Relaxed point defects in Y2HfO5 (Pnma)

Each is one defect in a periodic cell, named by the atoms that it adds and removes. Nearby atoms may have rearranged, and its site needn't be the most stable one. Unless it was free, the lattice is the bulk crystal's, which may come from another functional.

Hf in place of one O atom (Hf17O79Y32, charge -4), loosely relaxed in r2SCAN:
128
Lattice="7.4844 -7.4606 0 7.4844 7.4606 0 0 0 15.6962" pbc="T T T"
O 6.434 -2.824 0.004
O 6.433 4.691 0.004
O 2.854 0.933 0.102
O 6.45 0.934 0.081
O 4.62 -0.904 0.241
O 4.621 2.771 0.231
O 11.864 -0.996 0.57
O 11.868 2.862 0.568
Hf 12.156 0.933 1.048
Hf 4.648 0.936 1.14
Y 8.404 -2.806 1.173
Hf 4.653 -2.701 1.173
Hf 4.65 4.565 1.171
Y 8.406 4.671 1.169
Y 8.124 -6.527 1.269
Y 8.182 0.931 1.44
O 10.474 0.934 2.31
O 2.967 -2.928 2.378
O 10.45 -2.672 2.378
O 8.209 -4.631 2.617
O 13.459 0.934 2.611
O 8.207 6.495 2.613
O 8.217 -0.998 2.74
O 8.211 2.864 2.739
O 5.87 -2.832 2.767
O 6.06 0.922 2.781
O 5.864 4.712 2.766
Y 10.222 -0.838 3.745
Y 10.215 2.702 3.749
Y 9.927 -4.294 3.897
Y 2.437 -1.304 3.896
Hf 4.422 0.929 4.048
Y 6.499 -4.708 4.078
Y 13.985 -0.885 4.078
Y 6.575 3.045 4.133
Y 6.596 -1.175 4.152
O 2.447 0.93 4.635
O 4.454 -0.94 4.986
O 9.406 0.931 4.961
O 4.451 2.796 5.003
O 11.976 -0.778 5.079
O 11.974 2.641 5.076
O 9.712 -2.462 5.219
O 9.712 4.326 5.22
O 6.517 0.932 5.356
O 6.768 -6.527 5.492
O 6.598 -2.913 5.539
O 6.598 4.772 5.535
Hf 1.188 0.932 6.272
Y 4.35 -2.881 6.417
Y 11.836 -2.714 6.421
Y 12.217 0.933 6.645
Hf 8.341 -3.053 6.7
Hf 8.406 0.934 6.653
Hf 8.339 4.918 6.699
Y 4.899 0.938 6.95
O 7.937 -0.978 7.031
O 7.941 2.844 7.041
O 2.821 0.934 7.593
O 8.217 -4.918 7.66
O 0.733 -0.677 7.661
O 4.796 -4.491 7.85
O 10.12 0.933 7.801
O 10.028 -2.796 7.859
O 4.82 -1.062 7.913
O 12.28 -1.103 7.852
O 4.819 2.932 7.919
O 10.029 4.664 7.857
O 6.72 0.934 8.325
O 6.978 -2.86 8.472
O 13.696 0.933 8.455
O 6.975 4.727 8.469
Hf 6.636 -0.993 8.974
Hf 6.639 2.86 8.976
Hf 6.574 -4.707 9.072
Y 10.167 -4.694 9.067
Y 2.684 -0.9 9.065
Hf 14.058 -0.887 9.073
Y 10.542 -0.966 9.294
Y 10.542 2.833 9.293
O 8.339 -0.871 10.155
O 8.34 2.741 10.158
O 8.161 -4.716 10.386
O 3.031 0.933 10.44
O 8.162 6.58 10.386
O 5.198 -4.638 10.574
O 10.486 -2.896 10.582
O 3.003 -2.699 10.582
O 12.683 -0.957 10.575
O 5.533 -0.936 10.63
O 10.531 0.933 10.641
O 5.534 2.802 10.632
Y 8.548 -2.761 11.651
Y 8.544 0.933 11.661
Y 8.55 4.627 11.651
Y 4.808 -2.726 11.87
Y 1.265 0.933 11.873
Y 4.728 0.934 11.923
Y 4.808 4.592 11.869
Y 12.277 0.933 11.978
O 6.79 -6.527 12.859
O 6.751 -2.698 12.909
O 9.211 -0.926 12.895
O 9.212 2.791 12.895
O 6.751 4.565 12.909
O 8.951 -4.462 13.04
O 1.468 -1.133 13.04
O 6.731 0.933 12.977
O 4.444 -0.99 13.259
O 12.035 -1.011 13.323
O 4.442 2.857 13.256
O 12.035 2.878 13.322
Y 6.768 -4.603 14.227
Y 6.767 6.47 14.226
Y 6.538 -0.916 14.426
Y 6.539 2.783 14.425
Hf 2.799 -0.724 14.537
Hf 2.798 2.59 14.536
Hf 10.344 -0.983 14.562
Hf 10.345 2.85 14.561
O 10.703 0.933 15.023
O 10.401 -2.879 15.239
O 2.918 -2.715 15.239
O 8.493 -4.716 15.625
O 1.009 -0.878 15.625
O 8.564 -0.857 15.647
O 13.836 0.932 15.57
O 8.564 2.723 15.646

Hf in place of one O atom (Hf17O79Y32, charge +3, atomic moments summing to 0.6 μB), loosely relaxed in r2SCAN:
128
Lattice="7.4844 -7.4606 0 7.4844 7.4606 0 0 0 15.6962" pbc="T T T"
O 8.53 -4.711 0.088
O 8.759 -1.028 0.11
O 1.045 -0.873 0.083
O 8.729 2.866 0.105
O 4.275 -0.549 0.23
O 4.315 2.394 0.349
O 11.891 -1.027 0.65
O 11.871 2.907 0.652
Hf 4.643 -2.585 1.086
Hf 12.12 0.947 1.117
Hf 4.65 4.496 1.051
Y 8.047 -6.526 1.51
Y 8.114 -2.834 1.516
Y 8.255 0.949 1.509
Y 8.121 4.669 1.517
Hf 4.689 0.84 1.639
O 10.488 -2.938 2.315
O 2.962 -2.706 2.303
O 10.454 0.928 2.379
O 2.953 0.984 2.51
O 5.961 -2.883 2.626
O 5.947 4.562 2.617
O 13.433 0.94 2.658
O 8.192 -0.966 2.823
O 6.203 1.053 2.807
O 8.172 6.536 2.84
O 8.183 -4.685 2.855
O 8.246 2.838 2.856
Y 10.179 -0.957 3.733
Y 10.225 2.842 3.723
Y 2.671 -0.955 3.846
Y 10.125 -4.638 3.89
Y 6.391 -4.672 4.098
Y 6.373 -0.982 4.085
Y 13.865 -0.91 4.09
Y 6.508 2.838 4.231
O 11.913 -0.918 5.026
O 4.495 2.801 5.048
O 4.448 -0.953 5.124
O 11.931 2.787 5.06
O 9.7 -2.769 5.173
O 2.186 0.937 5.171
O 9.701 0.918 5.157
O 9.696 4.638 5.157
O 6.745 -2.845 5.439
O 6.742 -6.548 5.463
O 6.723 0.871 5.477
O 6.742 4.783 5.462
Y 11.904 -2.756 6.447
Y 4.454 -2.834 6.488
Y 4.538 0.92 6.513
Y 11.885 0.935 6.452
Hf 8.408 -6.526 6.722
Hf 8.382 -2.791 6.718
Hf 8.409 0.918 6.681
Hf 8.408 4.673 6.716
O 7.979 2.789 7.163
O 8.097 -0.927 7.324
O 8.301 -4.66 7.408
O 8.354 6.537 7.441
O 4.817 -4.704 7.815
O 12.291 -0.912 7.8
O 2.706 0.953 7.847
O 4.78 2.881 7.802
O 10.125 -2.71 7.884
O 4.758 -0.998 7.856
O 10.103 0.957 7.918
O 10.12 4.539 7.889
O 6.81 -2.84 8.331
O 6.834 -6.531 8.366
O 6.653 0.93 8.4
O 6.887 4.71 8.385
Hf 6.548 -0.969 8.926
Hf 6.54 2.836 8.904
Hf 6.533 -4.68 8.981
Hf 14.001 -0.915 8.987
Y 2.794 -0.953 9.073
Y 2.853 2.835 9.094
Y 10.5 -0.921 9.255
Y 10.547 2.785 9.284
O 8.199 2.748 10.239
O 8.173 -4.676 10.275
O 8.212 -0.896 10.256
O 8.159 6.562 10.282
O 5.224 -4.629 10.525
O 12.699 -0.96 10.523
O 2.978 0.925 10.532
O 5.322 2.893 10.516
O 5.389 -1.027 10.57
O 2.976 -2.756 10.661
O 10.455 -2.819 10.66
O 10.473 0.931 10.715
Y 4.883 0.93 11.441
Y 8.479 -2.803 11.535
Y 8.473 4.671 11.513
Y 1.088 0.936 11.643
Y 8.535 0.931 11.607
Y 4.749 -2.751 11.933
Y 12.297 0.935 11.914
Y 4.745 4.637 11.92
O 6.764 -6.515 12.893
O 6.733 -2.76 12.894
O 6.729 4.622 12.868
O 8.871 -4.593 13.025
O 1.353 -1 13.01
O 6.63 0.935 13.04
O 9.073 -0.95 13.078
O 9.061 2.819 13.072
O 4.37 -0.622 13.223
O 12.04 -0.918 13.287
O 4.403 2.512 13.26
O 12.031 2.787 13.29
Y 6.685 -4.67 14.275
Y 7.164 -1.086 14.296
Y 7.147 2.959 14.27
Y 6.692 6.546 14.267
Hf 4.868 0.926 14.41
Hf 2.573 -0.896 14.53
Hf 10.074 -4.702 14.551
Hf 10.45 -0.973 14.611
Hf 10.443 2.841 14.612
O 10.858 -2.919 14.922
O 3.338 -2.679 14.922
O 10.725 0.933 15.11
O 13.828 0.939 15.64
O 6.426 4.585 15.634
O 6.413 -2.692 15.658
O 6.482 0.884 15.691

Hf in place of one O atom (Hf17O79Y32, charge +1, atomic moments summing to 0.6 μB), loosely relaxed in r2SCAN:
128
Lattice="7.4844 -7.4606 0 7.4844 7.4606 0 0 0 15.6962" pbc="T T T"
O 8.51 -4.695 0.084
O 8.764 -1.007 0.115
O 1.031 -0.894 0.08
O 8.757 2.862 0.12
O 4.25 -0.492 0.172
O 4.263 2.372 0.206
O 11.908 -1.051 0.635
O 11.901 2.91 0.647
Hf 4.647 -2.472 1.131
Hf 12.133 0.942 1.118
Hf 4.645 4.407 1.084
Y 8.087 -6.53 1.529
Y 8.109 -2.839 1.53
Y 8.241 0.935 1.526
Y 8.127 4.691 1.528
Hf 4.701 0.885 1.691
O 10.444 -2.871 2.286
O 2.938 -2.75 2.282
O 2.87 0.949 2.434
O 10.454 0.924 2.375
O 5.985 -2.945 2.632
O 5.971 4.735 2.623
O 13.449 0.93 2.661
O 8.2 -0.992 2.834
O 6.291 0.975 2.796
O 8.208 -4.688 2.865
O 8.221 2.858 2.851
O 8.205 6.543 2.854
Y 10.184 -0.973 3.72
Y 10.206 2.843 3.714
Y 10.21 -4.655 3.803
Y 2.746 -0.949 3.79
Y 6.313 -1.002 4.001
Y 6.405 -4.681 4.092
Y 13.884 -0.921 4.083
Y 6.368 2.854 4.073
O 11.921 -0.92 5.032
O 11.927 2.776 5.049
O 9.71 -2.767 5.163
O 4.452 -0.954 5.186
O 2.217 0.941 5.155
O 9.703 0.92 5.156
O 4.462 2.815 5.152
O 9.715 4.62 5.159
O 6.748 -6.546 5.477
O 6.728 -2.874 5.454
O 6.7 0.934 5.475
O 6.736 4.743 5.457
Y 11.863 0.929 6.432
Y 4.449 -2.835 6.477
Y 11.903 -2.762 6.456
Y 4.562 0.929 6.529
Hf 8.374 0.928 6.645
Hf 8.38 -2.79 6.686
Hf 0.95 0.933 6.687
Hf 8.401 4.653 6.687
O 8.071 -0.922 7.293
O 8.046 2.783 7.259
O 8.32 -4.661 7.397
O 8.364 6.526 7.406
O 4.818 -4.718 7.816
O 12.297 -0.899 7.809
O 2.712 0.947 7.846
O 10.114 -2.693 7.887
O 4.757 -1.018 7.897
O 10.097 0.938 7.913
O 4.772 2.898 7.862
O 10.122 4.54 7.887
O 6.875 -6.535 8.388
O 6.837 -2.846 8.353
O 6.621 0.932 8.399
O 6.883 4.714 8.383
Hf 6.555 -0.973 8.926
Hf 6.551 2.839 8.918
Hf 6.531 -4.688 8.985
Hf 14 -0.913 8.993
Y 10.297 -4.626 9.08
Y 2.764 -0.961 9.055
Y 10.503 -0.916 9.261
Y 10.529 2.78 9.268
O 8.169 -4.675 10.28
O 8.235 -0.884 10.251
O 8.21 2.744 10.26
O 8.159 6.549 10.287
O 5.223 -4.635 10.525
O 12.698 -0.956 10.526
O 2.97 0.921 10.521
O 5.44 -1.038 10.595
O 5.372 2.899 10.553
O 2.974 -2.755 10.661
O 10.452 -2.829 10.667
O 10.475 0.936 10.719
Y 4.874 0.928 11.444
Y 8.469 -2.797 11.545
Y 8.474 4.664 11.541
Y 8.543 0.934 11.631
Y 1.098 0.935 11.678
Y 12.293 0.938 11.929
Y 4.738 -2.726 11.953
Y 4.733 4.596 11.953
O 6.755 -6.521 12.903
O 6.724 -2.742 12.908
O 6.723 4.601 12.889
O 8.828 -4.579 13.012
O 1.333 -1.014 13.008
O 6.629 0.94 13.038
O 9.076 -0.947 13.086
O 9.082 2.817 13.09
O 4.334 -0.613 13.18
O 4.336 2.495 13.182
O 12.039 -0.926 13.283
O 12.035 2.8 13.288
Y 6.66 -4.658 14.306
Y 7.166 -1.062 14.311
Y 7.173 2.931 14.301
Y 6.672 6.532 14.292
Hf 4.841 0.944 14.417
Hf 10.049 -4.707 14.536
Hf 2.566 -0.879 14.527
Hf 10.469 -0.982 14.641
Hf 10.48 2.859 14.662
O 10.856 -2.929 14.91
O 3.354 -2.655 14.926
O 10.761 0.932 15.095
O 13.84 0.93 15.64
O 6.405 -2.645 15.672
O 6.489 0.922 15.682
O 6.417 4.531 15.655

Hf in place of one O atom (Hf17O79Y32, charge +5, atomic moments summing to 0.7 μB), loosely relaxed in r2SCAN:
128
Lattice="7.4844 -7.4606 0 7.4844 7.4606 0 0 0 15.6962" pbc="T T T"
O 6.344 0.934 0.022
O 12 -0.945 0.399
O 11.996 2.799 0.389
Hf 4.611 -2.788 1.12
Hf 12.1 -2.817 1.145
Hf 4.715 0.926 1.117
Hf 12.116 0.928 1.051
Y 8.422 0.93 1.217
Y 8.022 -6.526 1.294
Y 8.045 -2.694 1.319
Y 8.034 4.551 1.33
O 3.92 -0.885 1.393
O 3.96 2.734 1.487
O 10.394 -2.409 2.315
O 10.389 4.269 2.303
O 10.505 0.932 2.365
O 13.453 0.938 2.575
O 8.21 -4.655 2.705
O 5.94 -2.832 2.667
O 8.105 -0.85 2.717
O 8.088 2.704 2.728
O 5.958 4.714 2.675
O 8.214 6.531 2.71
O 5.648 0.862 2.908
Y 10.108 -4.175 3.502
Y 2.629 -1.423 3.482
Y 10.09 -0.782 3.802
Y 10.087 2.647 3.798
Y 6.379 -4.707 3.986
Y 13.866 -0.875 3.989
Y 6.577 -1.102 4.184
Y 6.597 2.981 4.237
Hf 4.287 0.932 4.436
O 4.386 -1.036 4.874
O 2.311 0.957 4.887
O 4.409 2.907 4.854
O 11.911 -0.779 5.047
O 9.206 0.93 5.002
O 11.909 2.656 5.044
O 9.631 -2.676 5.114
O 9.614 4.546 5.096
O 6.879 -6.52 5.362
O 6.216 0.93 5.405
O 6.698 -2.975 5.458
O 6.695 4.865 5.464
Y 4.39 -2.918 6.413
Y 11.867 -2.667 6.412
Hf 1.092 0.94 6.545
Y 12.306 0.937 6.602
Hf 8.367 -2.794 6.727
Hf 8.371 4.67 6.723
Hf 8.482 0.937 6.807
O 7.773 2.774 6.948
O 7.793 -0.9 7.001
Y 4.941 0.935 7.242
O 8.383 -4.717 7.347
O 0.904 -0.868 7.346
O 2.818 0.936 7.745
O 4.904 -4.574 7.804
O 10.094 -2.637 7.827
O 12.386 -1.015 7.804
O 10.182 0.944 7.804
O 10.093 4.504 7.821
O 4.857 -1.132 7.964
O 4.855 3.003 7.959
O 6.707 -6.527 8.18
O 7.089 -2.848 8.508
O 6.762 0.94 8.532
O 7.093 4.715 8.497
Hf 6.609 -4.697 8.993
Hf 6.61 6.563 8.989
Y 10.272 -4.622 9.099
Y 2.788 -0.969 9.099
Hf 6.651 -1.017 9.092
Hf 6.645 2.89 9.092
Y 10.637 -0.961 9.32
Y 10.641 2.829 9.321
O 8.4 -0.909 10.16
O 8.398 2.781 10.156
O 8.235 -4.761 10.254
O 8.233 6.619 10.257
O 5.297 -4.646 10.502
O 12.784 -0.952 10.5
O 3.102 0.931 10.522
O 10.538 -2.878 10.604
O 3.055 -2.715 10.604
O 10.592 0.933 10.622
O 5.565 -0.977 10.726
O 5.559 2.846 10.721
Y 8.563 -2.812 11.589
Y 1.152 0.929 11.648
Y 8.623 0.934 11.562
Y 8.57 4.681 11.599
Y 4.85 0.932 11.897
Y 12.36 0.93 11.894
Y 4.793 -2.731 11.959
Y 4.797 4.602 11.952
O 6.81 -6.532 12.904
O 9.089 -4.658 12.949
O 6.782 -2.839 12.885
O 6.849 0.934 12.87
O 6.785 4.702 12.889
O 9.059 -0.988 12.975
O 1.621 -0.934 12.963
O 9.055 2.843 12.972
O 11.957 2.768 13.25
O 11.957 -0.913 13.254
O 4.5 -0.85 13.406
O 4.493 2.726 13.396
Y 6.847 -0.935 14.15
Y 6.847 2.799 14.154
Y 6.619 -4.651 14.295
Y 6.621 6.51 14.301
Hf 10.208 -4.691 14.541
Hf 10.345 -0.979 14.544
Hf 10.342 2.831 14.538
Hf 2.733 -0.9 14.566
O 10.672 -2.882 15.148
O 3.196 -2.728 15.118
O 10.433 0.926 15.213
O 3.128 0.946 15.326
O 6.259 -2.58 15.636
O 13.852 0.93 15.598
O 6.253 4.431 15.644
O 8.453 -4.622 15.666
O 8.575 -0.983 15.651
O 8.576 2.845 15.655
O 8.454 6.482 15.673

Hf in place of one O atom (Hf17O79Y32, charge -1, atomic moments summing to 0.6 μB), loosely relaxed in r2SCAN:
128
Lattice="7.4844 -7.4606 0 7.4844 7.4606 0 0 0 15.6962" pbc="T T T"
O 8.566 -0.837 -0.001
O 4.531 -0.952 0.348
O 4.568 2.816 0.32
O 11.915 -0.986 0.544
O 11.936 2.846 0.528
Hf 4.654 0.931 1.031
Hf 12.154 0.93 1.069
Hf 4.712 -2.761 1.215
Hf 4.708 4.62 1.222
Y 8.088 -6.529 1.319
Y 8.312 -2.778 1.276
Y 8.308 4.641 1.278
Y 8.127 0.931 1.478
O 10.47 0.935 2.287
O 3.004 -2.914 2.383
O 10.487 -2.688 2.391
O 13.465 0.934 2.61
O 8.204 -4.653 2.65
O 5.99 0.92 2.654
O 8.198 6.514 2.651
O 5.964 -2.803 2.761
O 8.205 -0.984 2.786
O 8.201 2.847 2.787
O 5.961 4.661 2.766
Y 10.224 -0.834 3.736
Y 10.222 2.699 3.736
Y 9.924 -4.318 3.915
Y 2.439 -1.279 3.91
Hf 4.466 0.932 4.027
Y 6.486 -4.721 4.102
Y 13.968 -0.871 4.104
Y 6.721 -1.176 4.361
Y 6.722 3.045 4.368
O 2.515 0.931 4.713
O 4.503 -0.954 4.908
O 9.358 0.933 4.936
O 4.504 2.812 4.923
O 11.949 -0.757 5.084
O 11.949 2.624 5.082
O 9.694 -2.476 5.198
O 9.691 4.343 5.195
O 6.431 0.931 5.268
O 6.78 -6.527 5.512
O 6.564 -3.002 5.58
O 6.563 4.872 5.581
Hf 1.191 0.934 6.313
Y 4.334 -2.907 6.393
Y 11.818 -2.684 6.398
Y 12.227 0.935 6.645
Hf 8.344 -3.079 6.689
Hf 8.446 0.934 6.665
Hf 8.345 4.949 6.691
O 7.837 -0.978 6.812
O 7.833 2.846 6.807
Y 4.882 0.942 6.953
O 2.835 0.937 7.637
O 8.214 -4.928 7.692
O 0.733 -0.662 7.693
O 10.097 0.935 7.811
O 4.795 -4.479 7.851
O 10.012 -2.778 7.864
O 4.822 -1.06 7.91
O 12.279 -1.111 7.853
O 4.821 2.934 7.915
O 10.015 4.648 7.862
O 6.769 0.936 8.297
O 7.018 -2.843 8.467
O 13.679 0.934 8.488
O 7.019 4.713 8.465
Hf 6.635 -0.994 8.947
Hf 6.637 2.865 8.948
Hf 6.542 -4.687 9.048
Hf 14.029 -0.904 9.049
Y 10.167 -4.689 9.062
Y 2.688 -0.903 9.061
Y 10.56 -0.987 9.315
Y 10.561 2.855 9.315
O 8.342 -0.893 10.139
O 8.345 2.765 10.135
O 8.125 -4.725 10.393
O 8.126 6.592 10.395
O 3.02 0.934 10.514
O 5.188 -4.599 10.572
O 10.487 -2.913 10.614
O 3.003 -2.679 10.61
O 12.678 -0.996 10.574
O 5.561 -0.935 10.617
O 10.535 0.931 10.642
O 5.565 2.801 10.617
Y 8.547 -2.794 11.644
Y 8.555 0.939 11.604
Y 8.55 4.659 11.648
Y 1.117 0.934 11.717
Y 4.862 0.933 11.799
Y 4.8 -2.723 11.895
Y 4.804 4.588 11.89
Y 12.265 0.933 11.965
O 6.75 -6.527 12.867
O 6.755 -2.751 12.908
O 6.775 0.943 12.923
O 9.126 2.803 12.932
O 6.758 4.606 12.915
O 9.03 -4.636 13.027
O 1.542 -0.956 13.032
O 9.092 -0.939 12.96
O 4.405 -0.855 13.248
O 4.396 2.725 13.242
O 11.979 -1.023 13.306
O 11.984 2.88 13.306
Y 6.709 -4.624 14.292
Y 6.73 6.487 14.284
Y 6.688 -0.913 14.354
Y 6.633 2.782 14.385
Hf 10.315 -0.953 14.565
Hf 2.809 -0.927 14.605
Hf 2.8 2.792 14.602
Hf 10.309 2.811 14.557
O 10.724 0.93 15.017
O 2.923 -2.783 15.249
O 10.397 -2.821 15.27
O 2.962 0.936 15.397
O 13.853 0.924 15.581
O 8.501 -4.7 15.667
O 6.444 -2.788 15.677
O 1.029 -0.9 15.67
O 6.427 0.92 15.693
O 8.554 2.705 15.684
O 6.44 4.674 15.685

Hf in place of one Y atom (Hf17O80Y31, charge +1), loosely relaxed in r2SCAN:
128
Lattice="7.4844 -7.4606 0 7.4844 7.4606 0 0 0 15.6962" pbc="T T T"
O 8.539 -4.653 0.017
O 1.057 -0.944 0.016
O 8.554 -0.939 0.049
O 8.551 2.802 0.049
O 4.437 -0.931 0.51
O 11.906 -0.938 0.499
O 4.44 2.794 0.507
O 11.904 2.801 0.5
Hf 4.677 -2.796 1.122
Hf 4.693 0.932 1.138
Hf 12.15 0.931 1.103
Hf 4.677 4.66 1.122
Y 8.209 -6.531 1.365
Y 8.203 -2.798 1.39
Y 8.206 0.929 1.391
Y 8.2 4.666 1.388
O 3.044 -2.798 2.415
O 10.531 -2.798 2.415
O 3.053 0.932 2.428
O 10.529 0.931 2.41
O 13.483 0.932 2.618
O 5.998 -2.797 2.651
O 6.01 0.932 2.669
O 5.998 4.66 2.652
O 8.234 -4.672 2.789
O 8.234 -0.937 2.812
O 8.233 2.8 2.808
O 8.234 6.535 2.794
Y 10.189 -4.669 3.762
Y 2.703 -0.927 3.767
Y 10.185 -0.926 3.779
Y 10.184 2.788 3.775
Y 6.443 -4.669 4.049
Y 6.465 -0.94 4.087
Y 13.928 -0.929 4.054
Y 6.461 2.804 4.083
O 4.497 -0.928 5.02
O 11.978 -0.903 5.032
O 4.495 2.792 5.019
O 11.977 2.768 5.032
O 9.734 -2.808 5.215
O 2.273 0.934 5.21
O 9.715 0.933 5.185
O 9.734 4.669 5.215
O 6.842 -6.526 5.393
O 6.778 -2.834 5.473
O 6.779 0.935 5.454
O 6.779 4.691 5.473
Y 4.421 -2.803 6.409
Y 11.905 -2.791 6.405
Y 4.488 0.932 6.429
Y 12.016 0.931 6.496
Hf 0.947 0.931 6.727
Hf 8.433 0.932 6.735
Hf 8.422 -2.819 6.755
Hf 8.422 4.686 6.756
O 8.168 -0.944 7.332
O 8.171 2.809 7.335
O 8.222 -4.689 7.422
O 8.213 6.553 7.418
O 4.811 -4.597 7.792
O 4.849 -0.971 7.781
O 12.295 -0.999 7.791
O 4.849 2.837 7.778
O 10.165 -2.815 7.922
O 2.732 0.932 7.923
O 10.189 0.932 7.905
O 10.164 4.679 7.924
O 6.644 -6.527 8.209
O 6.837 0.932 8.394
O 6.939 -2.828 8.54
O 6.936 4.692 8.541
Hf 6.517 -4.699 8.984
Hf 6.555 -0.934 8.983
Hf 14 -0.896 8.98
Hf 6.553 2.798 8.983
Y 3.055 -0.923 9.22
Y 10.504 -0.941 9.244
Y 3.059 2.788 9.219
Y 10.505 2.804 9.244
O 8.189 -0.926 10.295
O 8.187 2.791 10.295
O 8.089 -4.919 10.38
O 8.087 6.783 10.38
O 5.172 -4.655 10.488
O 5.201 -0.9 10.49
O 12.655 -0.942 10.487
O 5.203 2.767 10.49
O 10.444 -2.849 10.664
O 2.962 -2.747 10.665
O 10.477 0.932 10.666
O 2.898 0.932 10.767
Y 8.49 -2.805 11.59
Y 8.53 0.933 11.633
Y 8.489 4.669 11.587
Hf 1.062 0.932 11.652
Y 4.762 -2.804 11.926
Y 4.778 0.934 11.932
Y 12.271 0.932 11.9
Y 4.756 4.663 11.926
O 6.819 -6.531 12.757
O 6.736 -2.826 12.863
O 6.74 0.932 12.884
O 6.733 4.694 12.859
O 9.013 -4.842 12.986
O 8.975 -0.991 13.026
O 1.531 -0.755 12.984
O 8.974 2.859 13.026
O 4.455 -0.931 13.281
O 11.938 -0.918 13.271
O 4.453 2.796 13.283
O 11.937 2.781 13.272
Y 6.735 -4.664 14.292
Y 6.755 -0.934 14.309
Y 6.75 2.8 14.306
Y 6.736 6.526 14.297
Hf 2.81 -0.907 14.569
Hf 10.285 -0.943 14.566
Hf 2.81 2.772 14.568
Hf 10.284 2.805 14.566
O 3.058 -2.783 15.147
O 10.542 -2.815 15.149
O 3.044 0.933 15.241
O 10.528 0.931 15.157
O 6.413 -2.807 15.625
O 6.421 0.933 15.639
O 13.888 0.933 15.586
O 6.413 4.668 15.624
